Relaxed structures from a DFT study of Mg on Ga's site at the Ga core of the 90° Shockley partial in GaAs (F-43m)

They can include metastable forms and reference structures, such as a clean host or a free molecule. Learned potentials proposed many of the starting structures, and made any amorphous part.

The defect in the dipole's cell (As288Ga287Mg, net moment 1 μB), relaxed in r2SCAN:
576
Lattice="19.6274 -19.6999 0.0151 21.968 19.6999 -0.0305 0 0 16.0337" pbc="T T T"
As 20.431 -16.827 0.011
Ga 22.721 -15.993 0.013
As 15.682 -13.535 0.011
As 22.621 -13.536 0.008
Ga 18.003 -12.711 0.012
As 17.972 -10.252 0.008
As 10.984 -10.247 0.023
Ga 20.29 -9.435 0.006
As 20.329 -6.976 0.005
As 27.203 -6.986 -0.002
Ga 22.644 -6.151 0.001
Ga 29.506 -6.199 0.018
Ga 8.585 -6.078 0.022
Ga 15.708 -6.147 0.001
As 22.77 -3.691 -0.001
As 29.564 -3.741 0.011
As 8.452 -3.636 0.031
Ga 3.806 -2.868 0.018
Ga 18.191 -2.88 -0.001
As 18.523 -0.432 -0.004
Ga 1.11 0.415 0.021
As 35.445 2.826 0.004
As 21.135 2.869 -0.007
Ga 16.62 3.728 -0.009
Ga 23.467 3.709 -0.008
Ga 37.758 3.709 -0.012
As 30.602 6.11 0.031
As 16.695 6.169 0.001
As 23.578 6.162 -0.004
Ga 18.993 6.981 -0.005
Ga 25.908 6.977 0.001
Ga 32.94 6.966 0
As 12.133 9.412 -0.014
As 19.017 9.429 0.001
As 25.944 9.436 -0.001
Ga 14.429 10.204 0.024
Ga 21.315 10.26 -0.007
Ga 28.27 10.263 0.012
As 21.278 12.716 -0.009
As 28.247 12.722 -0.002
Ga 16.688 13.462 -0.01
Ga 23.583 13.542 -0.011
As 23.468 15.998 -0.02
Ga 18.848 16.797 -0.02
As 3.453 -0.414 0.076
Ga 7.912 0.496 0.064
Ga 30.586 3.625 0.085
As 14.404 12.643 0.067
Ga 31.874 -3.015 0.215
Ga 13.895 0.586 0.207
As 32.43 -0.625 0.724
Ga 11.536 0.619 1.38
As 34.723 -0.617 1.742
As 12.334 -3.636 1.932
As 28.79 -0.472 1.947
Ga 24.323 0.429 1.93
As 10.945 2.955 1.91
Ga 8.698 7.017 1.945
As 16.982 -16.819 2.012
Ga 19.287 -15.986 2.016
As 19.171 -13.535 2.013
As 26.037 -13.487 1.994
Ga 14.475 -12.746 2.017
Ga 21.475 -12.714 2.011
As 14.47 -10.268 2.011
As 21.441 -10.259 2.007
As 28.305 -10.252 1.988
Ga 30.614 -9.507 2
Ga 9.821 -9.374 2.029
Ga 16.804 -9.438 2.016
Ga 23.74 -9.429 2.007
As 30.606 -7.08 2.007
As 16.848 -6.971 2.019
As 23.772 -6.977 2.004
As 9.841 -6.886 2.013
Ga 19.182 -6.156 2.012
Ga 26.075 -6.171 2
Ga 12.218 -6.078 1.982
As 4.998 -3.667 2.044
As 19.315 -3.695 2.015
As 26.17 -3.714 1.996
Ga 35.106 -3.036 2.007
Ga 14.7 -2.874 2.017
Ga 21.647 -2.859 1.999
Ga 28.472 -2.93 2.011
Ga 7.318 -2.804 2.046
As 21.968 -0.41 1.98
Ga 17.459 0.412 2.009
Ga 39.274 0.429 1.971
As 4.232 2.874 2.002
As 17.701 2.864 1.999
As 24.633 2.875 1.985
Ga 34.156 3.577 2.008
Ga 20.01 3.696 1.997
Ga 27.007 3.674 1.996
Ga 6.474 3.779 1.976
Ga 13.202 3.812 1.98
As 27.087 6.142 2
As 34.102 6.076 1.995
As 13.263 6.232 1.999
As 20.12 6.15 2
Ga 15.569 6.977 2.008
Ga 22.43 6.986 2
Ga 29.437 6.95 2.041
As 15.578 9.414 2.024
As 22.468 9.443 2.001
As 29.466 9.436 2.015
Ga 17.867 10.236 2.007
Ga 24.784 10.272 2.001
As 17.83 12.684 2.006
As 24.759 12.731 1.997
Ga 20.115 13.521 1.996
Ga 27.079 13.572 2.002
As 20.001 15.974 1.984
Ga 22.281 16.813 1.983
As 21.96 19.271 1.984
Ga 32.891 -6.303 2.114
As 15.154 -0.431 2.056
Ga 4.654 0.426 2.065
As 31.707 2.775 2.137
As 32.855 -3.872 2.239
As 7.037 -0.334 2.187
Ga 31.034 0.401 2.452
As 11.767 -0.39 3.669
Ga 11.225 -2.806 3.923
As 38.076 -0.432 3.914
Ga 27.645 0.409 3.901
Ga 35.693 0.415 3.88
Ga 9.841 3.818 3.946
As 9.838 6.245 3.945
As 20.437 -16.826 4.019
Ga 22.727 -15.994 4.024
As 15.678 -13.548 4.016
As 22.617 -13.544 4.015
Ga 18.001 -12.722 4.015
Ga 24.903 -12.712 4.013
As 10.984 -10.262 4.027
As 17.975 -10.264 4.014
As 24.863 -10.268 4.009
Ga 27.159 -9.475 3.997
Ga 13.317 -9.412 4.02
Ga 20.293 -9.442 4.011
As 20.334 -6.985 4.009
As 27.16 -7.041 4.004
As 13.346 -6.938 4.009
Ga 29.469 -6.333 4.01
Ga 22.644 -6.152 4.006
Ga 15.695 -6.126 4.028
Ga 8.681 -5.999 4.022
As 29.463 -3.918 3.999
As 36.235 -3.77 4.031
As 22.767 -3.696 4
As 8.701 -3.492 4.019
Ga 3.769 -2.881 4.029
Ga 18.184 -2.859 4.026
Ga 25.078 -2.873 3.996
As 3.444 -0.423 4.017
As 25.346 -0.419 3.97
Ga 1.127 0.42 3.995
Ga 20.853 0.422 4.01
As 28.147 2.831 4.023
As 14.281 2.87 3.962
As 21.146 2.872 3.998
As 35.415 2.857 3.996
As 7.564 3.001 3.992
Ga 16.577 3.684 4.002
Ga 23.48 3.705 3.992
Ga 37.755 3.696 3.978
As 16.677 6.137 4.011
As 23.592 6.165 3.998
Ga 32.941 6.948 4.009
Ga 12.133 7.016 4.003
Ga 18.977 6.96 4.005
Ga 25.924 6.99 4
As 12.127 9.443 4.008
As 19.008 9.411 4.006
As 25.969 9.459 4.001
Ga 14.437 10.191 4.037
Ga 21.306 10.249 4.005
Ga 28.302 10.305 4.009
As 21.27 12.704 4.001
As 28.31 12.788 3.999
Ga 16.687 13.479 4.018
Ga 23.572 13.53 3.998
As 23.443 15.984 3.994
Ga 18.849 16.816 3.981
As 15.823 -3.658 4.053
As 18.497 -0.409 4.057
Ga 14.051 0.402 4.059
Ga 30.568 3.615 4.132
As 30.596 6.1 4.074
As 14.422 12.621 4.078
Ga 31.67 -3.042 4.242
Ga 8.057 0.607 4.277
As 31.155 -0.637 4.769
Ga 10.297 0.597 5.327
As 28.851 -0.62 5.76
As 34.778 -0.481 5.928
Ga 39.251 0.416 5.929
As 10.935 2.92 5.907
As 16.959 -16.83 6.016
Ga 19.271 -16 6.021
As 19.161 -13.546 6.022
As 26.039 -13.501 6.026
Ga 14.514 -12.714 6.025
Ga 21.468 -12.724 6.021
As 14.495 -10.252 6.017
As 21.434 -10.269 6.017
As 28.306 -10.254 6.002
Ga 30.608 -9.484 6.029
Ga 9.822 -9.391 6.031
Ga 16.824 -9.433 6.019
Ga 23.732 -9.439 6.011
As 30.604 -7.054 6.037
As 16.868 -6.975 6.016
As 23.759 -6.99 6.011
As 9.832 -6.901 6.029
Ga 19.198 -6.156 6.014
Ga 26.062 -6.199 6.009
Ga 12.184 -6.065 6.014
As 26.132 -3.753 6.008
As 5.001 -3.699 6.016
As 19.338 -3.7 6.013
As 12.238 -3.575 6.029
Ga 28.43 -3.024 5.984
Ga 21.665 -2.863 6.01
Ga 35.078 -2.945 6.017
Ga 7.316 -2.819 6.008
As 21.977 -0.414 6.007
Ga 24.298 0.442 5.991
As 4.229 2.876 6.015
As 17.692 2.861 6.009
As 24.615 2.886 6.005
Ga 13.224 3.714 5.975
Ga 20.009 3.687 6.002
Ga 26.973 3.702 5.999
Ga 34.234 3.691 6.039
Ga 6.491 3.758 6.022
As 20.12 6.146 6.007
As 13.253 6.162 5.99
As 27.076 6.162 6.013
As 34.155 6.152 6.012
Ga 8.701 7.009 5.967
Ga 15.551 6.957 6.017
Ga 22.432 6.977 6.003
Ga 29.42 6.977 6.049
As 15.572 9.399 6.037
As 22.468 9.434 6.006
As 29.458 9.453 6.023
Ga 17.866 10.219 6.011
Ga 24.784 10.258 6.005
As 17.838 12.664 6.01
As 24.753 12.717 6
Ga 20.115 13.527 6.003
Ga 27.071 13.547 5.998
As 20 15.985 5.992
Ga 22.281 16.822 5.995
As 21.975 19.282 5.966
Ga 32.899 -6.292 6.091
Ga 14.651 -2.795 6.059
As 6.749 -0.406 6.09
Ga 4.469 0.412 6.054
Ga 17.322 0.415 6.068
As 32.866 -3.858 6.172
As 14.932 -0.341 6.199
As 31.907 2.825 6.152
Ga 32.551 0.444 6.46
As 10.193 -0.393 7.636
Ga 10.82 -2.783 7.919
As 25.503 -0.416 7.933
Ga 27.896 0.423 7.895
Ga 35.931 0.39 7.884
Ga 9.865 3.77 7.926
As 20.429 -16.829 8.027
Ga 22.719 -15.997 8.027
As 15.685 -13.544 8.03
As 22.621 -13.54 8.024
Ga 18.005 -12.717 8.029
Ga 24.901 -12.675 8.015
As 10.983 -10.251 8.041
As 17.977 -10.259 8.026
As 24.877 -10.232 8.015
Ga 13.32 -9.423 8.018
Ga 20.294 -9.438 8.022
Ga 27.179 -9.43 8.004
As 13.363 -6.951 7.996
As 20.336 -6.979 8.021
As 27.202 -6.984 8.015
Ga 29.506 -6.199 8.034
Ga 8.603 -6.117 8.038
Ga 15.712 -6.148 8.018
Ga 22.648 -6.149 8.017
As 36.224 -3.796 8.005
As 8.505 -3.66 8.038
As 15.845 -3.69 8.013
As 22.779 -3.689 8.014
As 29.564 -3.741 8.028
Ga 3.815 -2.87 8.034
Ga 18.202 -2.873 8.015
Ga 25.093 -2.859 8.008
As 18.534 -0.427 8.012
As 38.227 -0.438 7.968
Ga 1.106 0.413 8.039
Ga 20.852 0.423 7.997
As 35.444 2.825 8.021
As 7.623 2.878 7.999
As 21.139 2.871 8.01
As 28.183 2.861 7.981
As 14.356 2.996 8.006
Ga 16.637 3.749 8.014
Ga 23.469 3.711 8.008
Ga 37.759 3.703 8.006
As 30.601 6.109 8.048
As 9.836 6.205 7.961
As 16.708 6.184 8.02
As 23.581 6.165 8.013
Ga 12.133 6.979 7.992
Ga 19.002 6.99 8.013
Ga 25.911 6.98 8.018
Ga 32.94 6.961 8.018
As 12.131 9.41 8.003
As 19.022 9.437 8.018
As 25.948 9.44 8.016
Ga 14.427 10.203 8.041
Ga 21.32 10.264 8.01
Ga 28.276 10.265 8.029
As 21.281 12.719 8.008
As 28.25 12.728 8.013
Ga 16.686 13.462 8.007
Ga 23.585 13.543 8.006
As 23.474 15.998 7.997
Ga 18.844 16.797 7.998
As 3.447 -0.419 8.094
Ga 7.903 0.395 8.071
Ga 30.585 3.624 8.102
As 14.403 12.642 8.084
Ga 31.873 -3.015 8.232
Ga 13.883 0.613 8.284
As 32.43 -0.626 8.741
Ga 11.638 0.603 9.321
As 34.723 -0.617 9.76
As 12.25 -3.571 9.858
Ga 24.327 0.431 9.946
As 10.964 2.93 9.91
As 16.983 -16.821 10.031
Ga 19.287 -15.988 10.033
As 19.172 -13.537 10.031
As 26.04 -13.501 10.002
Ga 14.476 -12.754 10.032
Ga 21.476 -12.715 10.026
As 14.475 -10.277 10.023
As 21.442 -10.26 10.024
As 28.303 -10.25 10.002
Ga 30.613 -9.507 10.016
Ga 16.808 -9.442 10.029
Ga 23.741 -9.428 10.021
As 30.606 -7.08 10.023
As 16.855 -6.976 10.031
As 23.773 -6.976 10.021
As 9.834 -6.894 10.04
Ga 19.188 -6.158 10.025
Ga 26.076 -6.17 10.017
Ga 12.188 -6.055 9.964
As 5.028 -3.669 10.048
As 19.33 -3.697 10.022
As 26.171 -3.713 10.014
Ga 35.104 -3.036 10.025
Ga 21.658 -2.857 10.012
Ga 28.473 -2.929 10.029
Ga 14.694 -2.82 9.993
As 28.789 -0.471 9.963
As 21.975 -0.408 9.996
Ga 17.497 0.408 10.042
Ga 39.276 0.428 9.991
As 4.233 2.87 10.015
As 17.714 2.866 10.017
As 24.634 2.877 10.002
Ga 34.155 3.576 10.026
Ga 20.016 3.699 10.017
Ga 27.007 3.675 10.014
Ga 6.484 3.758 9.972
Ga 13.206 3.818 9.983
As 27.088 6.143 10.017
As 34.101 6.075 10.014
As 13.267 6.236 10.016
As 20.126 6.154 10.017
Ga 8.695 7.02 9.955
Ga 15.571 6.983 10.024
Ga 22.434 6.989 10.018
As 15.58 9.418 10.041
As 22.472 9.446 10.017
As 29.465 9.436 10.034
Ga 17.869 10.239 10.023
Ga 24.788 10.273 10.019
As 17.831 12.686 10.023
As 24.763 12.733 10.014
Ga 20.116 13.522 10.013
Ga 27.084 13.57 10.023
As 20.001 15.976 10
Ga 22.281 16.814 9.996
As 21.963 19.271 10.006
Ga 9.822 -9.384 10.05
Ga 32.89 -6.303 10.131
Ga 7.357 -2.803 10.098
As 15.207 -0.405 10.071
Ga 4.646 0.421 10.081
Ga 29.437 6.95 10.059
As 7.027 -0.345 10.214
As 31.706 2.774 10.155
As 32.853 -3.872 10.256
Ga 31.033 0.401 10.469
As 11.74 -0.362 11.656
Ga 11.237 -2.776 11.936
As 38.076 -0.432 11.932
Ga 27.644 0.409 11.919
Ga 35.693 0.416 11.897
Ga 9.844 3.825 11.923
As 20.439 -16.826 12.036
Ga 22.728 -15.993 12.035
As 15.678 -13.547 12.033
As 22.618 -13.543 12.031
Ga 18.001 -12.721 12.032
Ga 24.904 -12.711 12.018
As 10.984 -10.258 12.048
As 17.976 -10.264 12.03
As 24.864 -10.267 12.022
Ga 27.159 -9.474 12.013
Ga 13.315 -9.403 12.015
Ga 20.293 -9.442 12.027
As 20.334 -6.985 12.026
As 27.16 -7.04 12.021
As 13.343 -6.926 11.989
Ga 29.468 -6.332 12.027
Ga 22.644 -6.151 12.022
Ga 15.695 -6.122 12.029
As 29.462 -3.917 12.017
As 36.235 -3.769 12.048
As 15.828 -3.657 12.021
As 22.766 -3.696 12.018
Ga 3.776 -2.881 12.034
Ga 18.189 -2.86 12.019
Ga 25.078 -2.872 12.014
As 3.456 -0.422 12.043
As 25.345 -0.418 11.989
Ga 1.135 0.421 12.017
Ga 20.874 0.422 12.034
As 28.147 2.832 12.041
As 14.283 2.867 11.969
As 21.151 2.873 12.018
As 35.416 2.857 12.014
As 7.564 3.009 12.003
Ga 16.576 3.683 12.012
Ga 23.483 3.706 12.011
Ga 37.756 3.697 11.996
As 16.679 6.137 12.025
As 23.594 6.167 12.017
As 9.838 6.251 11.952
Ga 12.133 7.02 12.014
Ga 18.978 6.961 12.02
Ga 25.925 6.992 12.019
Ga 32.941 6.95 12.027
As 12.127 9.447 12.024
As 19.01 9.413 12.022
As 25.971 9.461 12.019
Ga 21.307 10.25 12.021
Ga 28.304 10.307 12.031
As 21.271 12.706 12.017
As 28.312 12.79 12.021
Ga 16.688 13.48 12.035
Ga 23.574 13.532 12.014
As 23.447 15.986 12.001
Ga 18.85 16.816 11.997
Ga 8.684 -5.994 12.056
As 8.711 -3.489 12.068
As 18.529 -0.413 12.08
Ga 14.04 0.394 12.051
Ga 30.569 3.616 12.15
As 30.596 6.101 12.091
Ga 14.437 10.194 12.053
As 14.422 12.622 12.094
Ga 31.67 -3.042 12.26
Ga 8.048 0.616 12.292
As 31.154 -0.637 12.786
Ga 10.293 0.644 13.331
As 28.851 -0.62 13.778
As 34.777 -0.48 13.944
Ga 39.252 0.418 13.946
As 10.929 2.959 13.903
As 16.961 -16.827 14.034
Ga 19.273 -15.998 14.038
As 19.162 -13.543 14.039
As 26.037 -13.483 14.037
Ga 14.512 -12.704 14.037
Ga 21.468 -12.723 14.036
As 21.432 -10.267 14.035
As 28.307 -10.253 14.018
As 14.489 -10.24 14.024
Ga 30.609 -9.482 14.045
Ga 16.819 -9.427 14.032
Ga 23.732 -9.44 14.026
As 16.861 -6.969 14.026
As 23.757 -6.991 14.029
Ga 19.192 -6.155 14.028
Ga 26.061 -6.2 14.027
Ga 12.21 -6.05 14.001
As 26.13 -3.754 14.027
As 4.981 -3.694 14.025
As 19.326 -3.699 14.024
As 12.315 -3.596 13.969
Ga 28.428 -3.024 14.002
Ga 21.657 -2.864 14.025
Ga 35.079 -2.944 14.035
Ga 14.669 -2.836 14.032
As 21.983 -0.416 14.033
Ga 24.302 0.441 14.014
As 4.229 2.883 14.03
As 17.688 2.859 14.022
As 24.617 2.885 14.024
Ga 13.218 3.726 13.967
Ga 20.007 3.687 14.019
Ga 26.974 3.703 14.018
Ga 6.483 3.783 14.023
As 20.118 6.145 14.024
As 13.254 6.171 14.004
As 27.077 6.164 14.03
As 34.155 6.154 14.029
Ga 8.705 7.011 13.978
Ga 15.553 6.96 14.029
Ga 22.43 6.976 14.02
As 22.467 9.434 14.023
As 29.462 9.456 14.042
Ga 17.867 10.219 14.027
Ga 24.783 10.259 14.022
As 17.839 12.665 14.026
As 24.752 12.717 14.017
Ga 20.116 13.527 14.019
Ga 27.07 13.55 14.019
As 20.003 15.985 14.006
Ga 22.286 16.824 14.008
As 21.977 19.284 13.983
Ga 9.823 -9.373 14.052
As 30.604 -7.052 14.055
As 9.843 -6.883 14.057
Ga 32.899 -6.291 14.108
Ga 7.293 -2.831 14.06
As 6.777 -0.4 14.128
Ga 4.489 0.425 14.079
Ga 17.331 0.413 14.075
Ga 34.235 3.693 14.056
Ga 29.422 6.981 14.067
As 15.573 9.401 14.053
As 32.867 -3.857 14.189
As 14.941 -0.371 14.18
As 31.908 2.826 14.169
Ga 32.551 0.445 14.476
As 10.173 -0.328 15.643
Ga 27.898 0.422 15.914
Ga 35.931 0.391 15.9
Ga 9.865 3.782 15.934
Ga 24.9 -12.67 16.034
As 24.877 -10.229 16.033
Ga 13.321 -9.414 16.032
Ga 27.181 -9.433 16.022
As 13.361 -6.948 16.009
As 36.227 -3.796 16.021
As 15.84 -3.691 16.03
Ga 25.087 -2.86 16.025
Mg 10.896 -2.791 15.968
As 25.505 -0.418 15.954
As 38.226 -0.438 15.983
Ga 20.845 0.421 16.016
As 7.602 2.941 16.018
As 28.184 2.86 15.999
As 14.316 2.984 16.017
As 9.837 6.214 15.978
Ga 12.135 6.983 16.007
